Relaxed structures from a DFT study of the reaction C2H5* → C2H5(g) (desorption of a radical) at a surface As atom on otherwise clean GaAs(001)-β2(2×4)

They can include metastable forms and reference structures, such as a clean host or a free molecule. Learned potentials proposed many of the starting structures, and made any amorphous part.

A slab (As56C2Ga44H29, net moment 1 μB), relaxed in r2SCAN+rVV10 with the first 56 atoms held:
131
Lattice="15.9741 0 0 0 15.9741 0 0 0 25" pbc="T T F"
H 0.833 0 6
H 3.16 0 6
H 7.154 0 6
H 8.82 0 6
H 11.147 0 6
H 15.141 0 6
H 3.16 3.994 6
H 4.827 3.994 6
H 7.154 3.994 6
H 11.147 3.994 6
H 12.814 3.994 6
H 15.141 3.994 6
H 0.833 7.987 6
H 3.16 7.987 6
H 7.154 7.987 6
H 8.82 7.987 6
H 11.147 7.987 6
H 15.141 7.987 6
H 3.16 11.981 6
H 4.827 11.981 6
H 7.154 11.981 6
H 11.147 11.981 6
H 12.814 11.981 6
H 15.141 11.981 6
As 1.997 0 6.994
As 5.99 0 6.994
As 9.984 0 6.994
As 13.977 0 6.994
As 1.997 3.994 6.994
As 5.99 3.994 6.994
As 9.984 3.994 6.994
As 13.977 3.994 6.994
As 1.997 7.987 6.994
As 5.99 7.987 6.994
As 9.984 7.987 6.994
As 13.977 7.987 6.994
As 1.997 11.981 6.994
As 5.99 11.981 6.994
As 9.984 11.981 6.994
As 13.977 11.981 6.994
Ga 1.997 1.997 8.406
Ga 5.99 1.997 8.406
Ga 9.984 1.997 8.406
Ga 13.977 1.997 8.406
Ga 1.997 5.99 8.406
Ga 5.99 5.99 8.406
Ga 9.984 5.99 8.406
Ga 13.977 5.99 8.406
Ga 1.997 9.984 8.406
Ga 5.99 9.984 8.406
Ga 9.984 9.984 8.406
Ga 13.977 9.984 8.406
Ga 1.997 13.977 8.406
Ga 5.99 13.977 8.406
Ga 9.984 13.977 8.406
Ga 13.977 13.977 8.406
As 4.013 2.008 9.808
As 11.973 1.961 9.758
As 0.047 2.076 9.758
As 8.004 2.087 9.809
As 8.005 5.905 9.809
As 4.014 5.98 9.811
As 11.972 9.949 9.758
As 4.012 10.001 9.805
As 8.006 10.045 9.813
As 0.047 10.063 9.759
As 8.003 13.895 9.806
As 4.014 13.972 9.81
As 12.046 5.99 9.913
As 15.956 5.952 9.897
As 15.956 13.941 9.897
As 12.048 13.977 9.902
Ga 8.058 0.004 11.065
Ga 4.067 7.994 11.146
Ga 8.088 7.963 11.099
Ga 4.077 0.004 11.16
Ga 12.335 0.071 11.226
Ga 15.782 0.106 11.161
Ga 12.29 8.072 11.249
Ga 15.768 8.091 11.159
Ga 12.168 3.874 11.288
Ga 15.905 3.92 11.347
Ga 4.096 3.991 11.285
Ga 12.207 11.876 11.262
Ga 15.912 11.91 11.346
Ga 4.096 11.986 11.283
Ga 8.054 11.971 11.341
Ga 8.08 4.008 11.368
As 1.941 8.005 12.446
As 10.151 15.957 12.412
As 1.949 0.016 12.452
As 6.09 0.005 12.464
As 10.149 7.938 12.472
As 6.082 8.003 12.451
As 14.076 0.734 12.817
As 14.03 3.272 12.811
As 2.084 3.987 12.759
As 6.064 3.982 12.835
As 10.093 3.986 12.781
As 14.068 8.722 12.814
As 14.033 11.26 12.812
As 2.086 11.986 12.759
As 6.06 11.992 12.836
As 10.09 11.979 12.767
Ga 9.498 1.844 13.782
Ga 2.683 1.853 13.823
Ga 2.631 6.14 13.8
Ga 2.665 9.847 13.813
Ga 9.503 9.839 13.786
Ga 2.672 14.134 13.803
Ga 9.467 14.118 13.799
Ga 5.949 6.181 14.038
Ga 6.084 1.79 14.111
Ga 10.169 6.112 14.147
Ga 6.045 9.798 14.086
Ga 6.077 14.187 14.102
As 8.03 6.845 15.259
As 4.136 1.25 15.613
As 8.05 1.253 15.591
As 4.083 6.738 15.603
As 4.116 9.246 15.608
As 8.017 9.307 15.59
As 4.126 14.717 15.601
As 8.03 14.718 15.607
H 7.84 5.117 17.04
C 7.937 6.203 17.125
H 10.068 6.213 17.525
H 7.005 6.589 17.54
C 9.143 6.598 17.957
H 9.233 7.682 18.033
H 9.051 6.196 18.969

A slab (As56C2Ga44H29, net moment 1 μB), relaxed in r2SCAN+rVV10 with the first 56 atoms held:
131
Lattice="15.9741 0 0 0 15.9741 0 0 0 25" pbc="T T F"
H 0.833 0 6
H 3.16 0 6
H 7.154 0 6
H 8.82 0 6
H 11.147 0 6
H 15.141 0 6
H 3.16 3.994 6
H 4.827 3.994 6
H 7.154 3.994 6
H 11.147 3.994 6
H 12.814 3.994 6
H 15.141 3.994 6
H 0.833 7.987 6
H 3.16 7.987 6
H 7.154 7.987 6
H 8.82 7.987 6
H 11.147 7.987 6
H 15.141 7.987 6
H 3.16 11.981 6
H 4.827 11.981 6
H 7.154 11.981 6
H 11.147 11.981 6
H 12.814 11.981 6
H 15.141 11.981 6
As 1.997 0 6.994
As 5.99 0 6.994
As 9.984 0 6.994
As 13.977 0 6.994
As 1.997 3.994 6.994
As 5.99 3.994 6.994
As 9.984 3.994 6.994
As 13.977 3.994 6.994
As 1.997 7.987 6.994
As 5.99 7.987 6.994
As 9.984 7.987 6.994
As 13.977 7.987 6.994
As 1.997 11.981 6.994
As 5.99 11.981 6.994
As 9.984 11.981 6.994
As 13.977 11.981 6.994
Ga 1.997 1.997 8.406
Ga 5.99 1.997 8.406
Ga 9.984 1.997 8.406
Ga 13.977 1.997 8.406
Ga 1.997 5.99 8.406
Ga 5.99 5.99 8.406
Ga 9.984 5.99 8.406
Ga 13.977 5.99 8.406
Ga 1.997 9.984 8.406
Ga 5.99 9.984 8.406
Ga 9.984 9.984 8.406
Ga 13.977 9.984 8.406
Ga 1.997 13.977 8.406
Ga 5.99 13.977 8.406
Ga 9.984 13.977 8.406
Ga 13.977 13.977 8.406
As 4.013 2.008 9.808
As 11.974 1.96 9.758
As 0.047 2.076 9.759
As 8.004 2.088 9.809
As 8.005 5.906 9.81
As 4.014 5.98 9.81
As 11.972 9.949 9.758
As 4.012 10.002 9.805
As 8.006 10.045 9.814
As 0.047 10.063 9.759
As 8.003 13.895 9.806
As 4.014 13.972 9.81
As 12.047 5.99 9.913
As 15.956 5.952 9.897
As 15.956 13.941 9.897
As 12.049 13.977 9.902
Ga 8.057 0.004 11.066
Ga 4.067 7.994 11.145
Ga 8.089 7.963 11.1
Ga 4.077 0.004 11.16
Ga 12.335 0.071 11.226
Ga 15.782 0.106 11.162
Ga 12.292 8.072 11.249
Ga 15.769 8.091 11.159
Ga 12.17 3.873 11.286
Ga 15.906 3.92 11.348
Ga 4.097 3.991 11.285
Ga 12.207 11.876 11.263
Ga 15.912 11.91 11.346
Ga 4.096 11.986 11.284
Ga 8.054 11.971 11.341
Ga 8.081 4.008 11.369
As 1.942 8.004 12.445
As 10.151 15.956 12.412
As 1.95 0.017 12.452
As 6.09 0.006 12.465
As 10.15 7.94 12.471
As 6.081 8.004 12.451
As 14.077 0.733 12.817
As 14.031 3.271 12.811
As 2.085 3.988 12.76
As 6.064 3.982 12.835
As 10.094 3.981 12.778
As 14.068 8.722 12.815
As 14.033 11.259 12.813
As 2.086 11.987 12.759
As 6.06 11.992 12.837
As 10.089 11.979 12.768
Ga 9.497 1.842 13.781
Ga 2.683 1.854 13.824
Ga 2.628 6.142 13.803
Ga 2.663 9.847 13.814
Ga 9.5 9.839 13.786
Ga 2.672 14.134 13.804
Ga 9.467 14.117 13.8
Ga 5.944 6.181 14.037
Ga 6.084 1.79 14.112
Ga 10.153 6.109 14.139
Ga 6.043 9.798 14.086
Ga 6.077 14.188 14.102
As 8.024 6.848 15.26
As 4.136 1.251 15.615
As 8.051 1.256 15.594
As 4.079 6.739 15.605
As 4.113 9.247 15.609
As 8.013 9.309 15.589
As 4.126 14.717 15.602
As 8.03 14.72 15.608
H 7.799 5.127 17.042
C 7.924 6.21 17.126
H 10.053 6.157 17.534
H 7.001 6.619 17.541
C 9.14 6.578 17.957
H 9.265 7.66 18.019
H 9.032 6.195 18.974
